Relaxed structures: LiAlSe2O8

In LiAlSe2O8, every Se atom was replaced by S or Te. Each began in the structure of LiAlSe2O8, and the atoms and the lattice relaxed within its symmetry.

LiAlSe2O8 (C2/m), relaxed in r2SCAN+D3(BJ) (our DFT code):
{"group": "C2/m", "cell": {"a": 7.953, "b": 5.308, "c": 6.367, "beta": 91.72}, "sites": [["Al", "2c", 0, 0, 0.5], ["Li", "2a", 0, 0, 0], ["O", "4i", 0.2305, 0, 0.4681], ["O", "4i", 0.2495, 0.5, 0.9607], ["O", "8j", 0.0253, 0.2487, 0.7191], ["Se", "4i", 0.1504, 0.5, 0.7386]]}

LiAlSe2O8 (C2/m), relaxed in MS-PBEl (VASP):
{"group": "C2/m", "cell": {"a": 8.188, "b": 5.363, "c": 7.009, "beta": 95.01}, "sites": [["Al", "2c", 0, 0, 0.5], ["Li", "2a", 0, 0, 0], ["O", "4i", 0.2243, 0, 0.4672], ["O", "4i", 0.2342, 0, 0.0713], ["O", "8j", 0.0379, 0.2484, 0.7016], ["Se", "4i", 0.1625, 0.5, 0.7196]]}

LiAlS2O8 (C2/m), unstable to distortion according to a learned potential, relaxed in PBEsol (our DFT code):
{"group": "C2/m", "cell": {"a": 7.803, "b": 5.062, "c": 6.754, "beta": 94.53}, "sites": [["Al", "2c", 0, 0, 0.5], ["Li", "2a", 0, 0, 0], ["O", "4i", 0.2294, 0, 0.4481], ["O", "4i", 0.2406, 0, 0.0868], ["O", "8j", 0.0475, 0.2606, 0.7039], ["S", "4i", 0.1618, 0.5, 0.7224]]}

LiAlS2O8 (C2/m), unstable to distortion according to a learned potential, relaxed in r2SCAN+D3(BJ) (our DFT code):
{"group": "C2/m", "cell": {"a": 7.687, "b": 5.061, "c": 6.389, "beta": 92.23}, "sites": [["Al", "2c", 0, 0, 0.5], ["Li", "2a", 0, 0, 0], ["O", "4i", 0.2336, 0, 0.4481], ["O", "4i", 0.2477, 0.5, 0.9311], ["O", "8j", 0.0386, 0.2612, 0.7146], ["S", "4i", 0.1533, 0.5, 0.7335]]}

LiAlS2O8 (C2/m), unstable to distortion according to a learned potential, relaxed in MS-PBEl (VASP) (doubtful: it relaxed to a cell whose proportions differ from the given one's by over 8%):
{"group": "C2/m", "cell": {"a": 7.937, "b": 5.08, "c": 7.192, "beta": 97.14}, "sites": [["Al", "2c", 0, 0, 0.5], ["Li", "2a", 0, 0, 0], ["O", "4i", 0.2214, 0, 0.442], ["O", "4i", 0.2303, 0, 0.1047], ["O", "8j", 0.0598, 0.2623, 0.6913], ["S", "4i", 0.1717, 0.5, 0.7122]]}

LiAlTe2O8 (C2/m), unstable to distortion according to a learned potential, relaxed in PBEsol (our DFT code):
{"group": "C2/m", "cell": {"a": 8.472, "b": 5.532, "c": 6.459, "beta": 92.88}, "sites": [["Al", "2c", 0, 0, 0.5], ["Li", "2a", 0, 0, 0], ["O", "4i", 0.2197, 0, 0.4868], ["O", "4i", 0.2347, 0, 0.0155], ["O", "8j", 0.0192, 0.24, 0.7168], ["Te", "4i", 0.157, 0.5, 0.7385]]}

LiAlTe2O8 (C2/m), unstable to distortion according to a learned potential, relaxed in r2SCAN+D3(BJ) (our DFT code):
{"group": "C2/m", "cell": {"a": 8.396, "b": 5.518, "c": 6.269, "beta": 91.88}, "sites": [["Al", "2c", 0, 0, 0.5], ["Li", "2a", 0, 0, 0], ["O", "4i", 0.2203, 0, 0.4837], ["O", "4i", 0.2409, 0, 0.0015], ["O", "8j", 0.0166, 0.2406, 0.7217], ["Te", "4i", 0.1536, 0.5, 0.7466]]}

LiAlTe2O8 (C2/m), unstable to distortion according to a learned potential, relaxed in MS-PBEl (VASP):
{"group": "C2/m", "cell": {"a": 8.59, "b": 5.596, "c": 6.926, "beta": 94.9}, "sites": [["Al", "2c", 0, 0, 0.5], ["Li", "2a", 0, 0, 0], ["O", "4i", 0.2169, 0, 0.4843], ["O", "4i", 0.2259, 0, 0.0422], ["O", "8j", 0.0272, 0.2403, 0.7036], ["Te", "4i", 0.1629, 0.5, 0.724]]}

LiAlTe2O8 (C2/m), held on the lattice of LiAlSe2O8, relaxed in r2SCAN (our DFT code):
{"group": "C2/m", "cell": {"a": 8.01, "b": 5.315, "c": 6.525, "beta": 92.52}, "sites": [["Al", "2c", 0, 0, 0.5], ["Li", "2a", 0, 0, 0], ["O", "4i", 0.2287, 0, 0.4883], ["O", "4i", 0.2422, 0, 0.0071], ["O", "8j", 0.0108, 0.2354, 0.7191], ["Te", "4i", 0.1552, 0.5, 0.7447]]}

LiAlTe2O8 (C2/m), held on the lattice of LiAlSe2O8, relaxed in PBEsol (our DFT code):
{"group": "C2/m", "cell": {"a": 8.049, "b": 5.315, "c": 6.629, "beta": 93.09}, "sites": [["Al", "2c", 0, 0, 0.5], ["Li", "2a", 0, 0, 0], ["O", "4i", 0.229, 0, 0.4918], ["O", "4i", 0.2387, 0, 0.0139], ["O", "8j", 0.0113, 0.2347, 0.7171], ["Te", "4i", 0.1573, 0.5, 0.74]]}

LiAlTe2O8 (C2/m), held on the lattice of LiAlSe2O8, relaxed in r2SCAN+D3(BJ) (our DFT code):
{"group": "C2/m", "cell": {"a": 7.953, "b": 5.308, "c": 6.367, "beta": 91.72}, "sites": [["Al", "2c", 0, 0, 0.5], ["Li", "2a", 0, 0, 0], ["O", "4i", 0.23, 0, 0.4898], ["O", "4i", 0.2466, 0, 0.9956], ["O", "8j", 0.0075, 0.2353, 0.7238], ["Te", "4i", 0.1526, 0.5, 0.7503]]}

LiAlTe2O8 (C2/m), held on the lattice of LiAlSe2O8, relaxed in MS-PBEl (VASP):
{"group": "C2/m", "cell": {"a": 8.187, "b": 5.363, "c": 7.008, "beta": 95.0}, "sites": [["Al", "2c", 0, 0, 0.5], ["Li", "2a", 0, 0, 0], ["O", "4i", 0.2261, 0, 0.491], ["O", "4i", 0.2298, 0, 0.0371], ["O", "8j", 0.0187, 0.2354, 0.7056], ["Te", "4i", 0.163, 0.5, 0.7267]]}
